Relaxed surfaces of CdSeAs2K6 (R-3m)

Miller indices refer to the conventional cell with roughly a = 5.6 Å, c = 40.2 Å. A slab's termination, or an adsorbate's site, needn't be the most stable one. Unless it was free, the lattice is the bulk crystal's, which may come from another functional.

A (0001) slab (2 As, 1 Cd, 6 K and 1 Se atoms), relaxed in r2SCAN+rVV10 with the first 4 atoms held:
10
Lattice="5.6533 0 0 -2.8267 4.8959 0 0 0 26.7991" pbc="T T F"
K 2.827 1.632 12.033
As 0 3.264 13.051
K 0 0 13.957
Cd 0 3.264 15.526
K 0 0 7.828
Se 2.827 1.632 8.746
K 0 3.264 9.78
K 2.827 1.632 17.008
As 0 3.264 18.008
K 0 0 18.957

A (01-12) slab (6 As, 3 Cd, 18 K and 3 Se atoms), relaxed in r2SCAN+rVV10:
30
Lattice="5.6533 0 0 0 13.8979 0 0 0 28.9878" pbc="T T F"
K 0 11.291 7.62
K 2.827 7.021 8.653
K 0 2.601 8.95
As 2.827 10.281 9.041
Cd 2.827 12.734 9.529
Se 0 5.725 9.896
As 2.827 1.204 10.247
K 0 8.93 10.535
K 2.827 4.34 11.188
K 0 13.823 11.63
K 2.827 10.519 12.476
K 0 5.998 13.199
K 2.827 1.439 13.724
As 0 9.202 13.908
Se 2.827 4.649 14.494
Cd 0 11.598 14.494
As 0 0.097 15.08
K 2.827 7.86 15.264
K 0 3.301 15.789
K 2.827 12.678 16.512
K 0 9.374 17.358
K 2.827 4.959 17.8
K 0 0.368 18.452
As 2.827 8.095 18.741
Se 0 3.573 19.091
Cd 2.827 10.463 19.458
As 2.827 12.916 19.947
K 0 6.698 20.038
K 2.827 2.277 20.335
K 0 11.906 21.368

A (01-15) slab (6 As, 3 Cd, 18 K and 3 Se atoms), relaxed in r2SCAN+rVV10 with the first 13 atoms held:
30
Lattice="5.6533 0 0 2.8267 15.7824 0 0 0 29.1295" pbc="T T F"
As 5.653 5.245 12.039
K 5.653 0.095 12.742
Se 2.827 9.751 12.855
K 2.827 3.625 12.968
K 5.653 8.059 13.739
As 5.653 14.258 13.671
K 2.827 12.543 14.541
Cd 2.827 0.594 14.95
K 5.653 4.428 15.359
As 2.827 2.713 16.23
K 2.827 8.913 16.162
K 5.653 13.346 16.933
Se 5.653 7.22 17.046
K 2.827 13.883 7.982
K 2.827 2.431 8.323
Se 5.653 12.284 8.941
As 5.653 1.049 9.397
K 2.827 10.755 9.668
K 5.653 15.123 10.415
Cd 5.653 3.212 10.629
K 2.827 6.866 11.212
K 5.653 11.432 12.085
K 5.653 0.975 17.143
K 2.827 5.668 17.731
As 2.827 11.633 17.833
K 5.653 9.995 18.755
Cd 2.827 13.682 19.217
K 2.827 1.647 19.529
As 5.653 0.061 20.449
K 5.653 14.402 21.559

A (0 1 -1 11) slab (8 As, 4 Cd, 24 K and 4 Se atoms), relaxed in r2SCAN+rVV10 with the first 15 atoms held:
40
Lattice="5.6533 0 0 2.8267 22.467 0 0 0 28.8621" pbc="T T F"
As 2.827 8.307 11.993
K 5.653 6.459 12.25
Cd 5.653 2.907 12.959
K 2.827 21.822 13.668
As 5.653 19.974 13.925
K 2.827 18.058 14.093
K 2.827 14.085 14.242
Se 5.653 12.185 14.431
K 2.827 10.284 14.62
K 2.827 6.311 14.769
As 5.653 4.395 14.937
K 2.827 2.547 15.194
Cd 5.653 21.462 15.903
K 5.653 17.91 16.612
As 2.827 16.062 16.869
K 5.653 7.064 7.432
As 2.827 5.381 7.993
K 5.653 3.451 8.226
Cd 2.827 6.965 9.908
K 2.827 3.487 10.8
As 5.653 1.459 10.953
K 5.653 22.192 11.188
K 5.653 17.726 11.468
Se 2.827 15.963 11.644
K 5.653 10.081 11.818
K 5.653 14.208 11.751
K 5.653 14.274 17.027
K 5.653 10.063 17.089
Se 2.827 8.396 17.314
K 5.653 6.447 17.406
K 5.653 2.392 17.684
As 2.827 0.432 17.933
K 2.827 20.978 18.144
Cd 2.827 17.408 18.947
Se 5.653 4.651 20.029
K 2.827 6.542 20.016
K 2.827 2.936 20.233
K 5.653 20.785 20.649
As 2.827 18.944 20.9
K 5.653 17.214 21.415
